Relaxed structures: Fm-3m Pb(110) on Pm-3m KZnF3(110)

4 cells of Pb(110) on 3 of KZnF3(110), with [1-10] along [1-11]; the film is strained by −0.4% and −0.4% in the plane and +0.7% along its normal. The learned potential PET-MAD placed the film on the substrate, for up to three pairs of terminations. DFT then relaxed up to 6 Å on each side of the interface, with the rest of the substrate held and the rest of the film rigid, and the same atoms of each slab alone.

The interface (F63K21Pb28Zn21), relaxed in r2SCAN+rVV10:
133
Lattice="4.0344 5.7055 0 -8.0688 5.7055 0 0 0 46.08" pbc="T T F"
F -6.051 4.292 7.045
F -2.017 4.292 7.045
F 2.018 4.292 7.045
K -4.035 5.515 8.121
K -0.001 5.515 8.121
K -4.035 11.221 8.121
F -0.003 2.564 8.203
F -4.037 8.27 8.203
F -0.003 8.27 8.203
Zn -2.019 2.871 8.261
Zn 2.015 2.871 8.261
Zn -2.019 8.576 8.261
F -6.052 6.984 9.455
F -2.017 6.984 9.455
F 2.017 6.984 9.455
F -2.02 4.135 9.803
F 2.014 4.135 9.803
F -2.02 9.84 9.803
Zn -6.052 5.703 11.046
Zn -2.018 5.703 11.046
Zn 2.017 5.703 11.046
F 0 0.022 11.05
K 0 2.811 11.077
F -4.034 5.727 11.05
F 0 5.727 11.05
K -4.035 8.517 11.077
K 0 8.517 11.077
F -2.017 1.426 12.482
F -6.052 4.279 12.482
F -2.017 4.279 12.482
F 2.017 4.279 12.482
F -6.052 7.132 12.482
F -2.017 7.132 12.482
K 0 0 13.908
F -4.034 2.853 13.908
Zn -2.017 2.853 13.908
F 0 2.853 13.908
Zn 2.017 2.853 13.908
K -4.034 5.705 13.908
K 0 5.706 13.908
F -4.034 8.558 13.908
Zn -2.017 8.558 13.908
F -2.017 1.426 15.334
F -6.052 4.279 15.334
F -2.017 4.279 15.334
F 2.017 4.279 15.334
F -6.052 7.132 15.334
F -2.017 7.132 15.334
F 0 0 16.761
K -4.034 2.853 16.761
K 0 2.853 16.761
Zn -6.052 5.705 16.761
F -4.034 5.705 16.761
Zn -2.017 5.706 16.761
F 0 5.706 16.761
Zn 2.017 5.706 16.761
K -4.034 8.558 16.761
F -2.017 1.426 18.187
F -6.052 4.279 18.187
F -2.017 4.279 18.187
F 2.017 4.279 18.187
F -6.052 7.132 18.187
F -2.017 7.132 18.187
K 0 0 19.613
F -4.034 2.853 19.613
Zn -2.017 2.853 19.613
F 0 2.853 19.613
Zn 2.017 2.853 19.613
K -4.034 5.705 19.613
K 0 5.706 19.613
F -4.034 8.558 19.613
Zn -2.017 8.558 19.613
F -2.017 1.426 21.04
F -6.052 4.279 21.04
F -2.017 4.279 21.04
F 2.017 4.279 21.04
F -6.052 7.132 21.04
F -2.017 7.132 21.04
K 0 2.826 22.424
K -4.022 8.512 22.44
F -0.002 0.028 22.462
Zn -6.053 5.675 22.473
F -4.036 5.714 22.464
Zn -2.014 5.697 22.471
F 0.001 5.726 22.474
Zn 2.013 5.701 22.466
K -0.017 8.52 22.462
F -2.019 4.143 23.742
F 2.033 4.142 23.723
F -2.034 9.821 23.762
F -6.039 6.973 24.038
F -2.027 6.996 24.045
F 2.006 6.971 24.071
F 0.012 2.632 25.235
Zn 2.006 2.853 25.241
K -4.027 11.221 25.25
Zn -2.006 2.847 25.279
K -4.012 5.567 25.255
F -4.061 8.343 25.311
F 0.001 8.338 25.297
K -0.038 5.576 25.388
Zn -2.031 8.533 25.373
F -6.027 4.424 26.447
F -2.034 4.269 26.511
F 1.994 4.319 26.466
Pb -2.241 6.784 28.442
Pb -4.476 3.701 28.493
Pb -0.442 0.95 28.621
Pb 1.52 3.412 28.859
Pb -1.493 3.944 30.09
Pb -5.091 6.451 30.122
Pb 0.749 6.615 30.124
Pb -3.354 9.568 30.11
Pb -0.062 1.224 31.807
Pb -2.236 6.803 31.841
Pb -4.232 3.789 32.099
Pb 1.845 4.042 32.114
Pb -1.321 3.657 33.925
Pb -5.356 6.51 33.925
Pb 0.696 6.51 33.925
Pb -3.338 9.363 33.925
Pb -0.311 0.809 35.666
Pb -4.345 3.662 35.666
Pb 1.706 3.662 35.666
Pb -2.328 6.514 35.666
Pb -1.321 3.657 37.502
Pb -5.356 6.51 37.502
Pb 0.696 6.51 37.502
Pb -3.338 9.362 37.502
Pb -0.314 0.804 38.993
Pb -4.349 3.656 38.993
Pb 1.703 3.656 38.993
Pb -2.331 6.509 38.993

The strained slab of Fm-3m Pb(110) alone (Pb28), relaxed in r2SCAN+rVV10:
28
Lattice="4.0344 5.7055 0 -8.0688 5.7055 0 0 0 24" pbc="T T F"
Pb -0.297 0.746 6.787
Pb -4.332 3.599 6.787
Pb 1.72 3.599 6.787
Pb -2.315 6.452 6.787
Pb -1.303 3.6 8.228
Pb -5.338 6.453 8.228
Pb 0.714 6.453 8.228
Pb -3.32 9.306 8.228
Pb -0.296 0.751 10.093
Pb -4.33 3.604 10.093
Pb 1.722 3.604 10.093
Pb -2.313 6.457 10.093
Pb -1.305 3.6 12.02
Pb -5.34 6.453 12.02
Pb 0.712 6.453 12.02
Pb -3.322 9.306 12.02
Pb -0.295 0.752 13.761
Pb -4.329 3.604 13.761
Pb 1.722 3.604 13.761
Pb -2.312 6.457 13.761
Pb -1.305 3.6 15.597
Pb -5.34 6.452 15.597
Pb 0.712 6.452 15.597
Pb -3.322 9.305 15.597
Pb -0.298 0.746 17.088
Pb -4.333 3.599 17.088
Pb 1.719 3.599 17.088
Pb -2.316 6.452 17.088
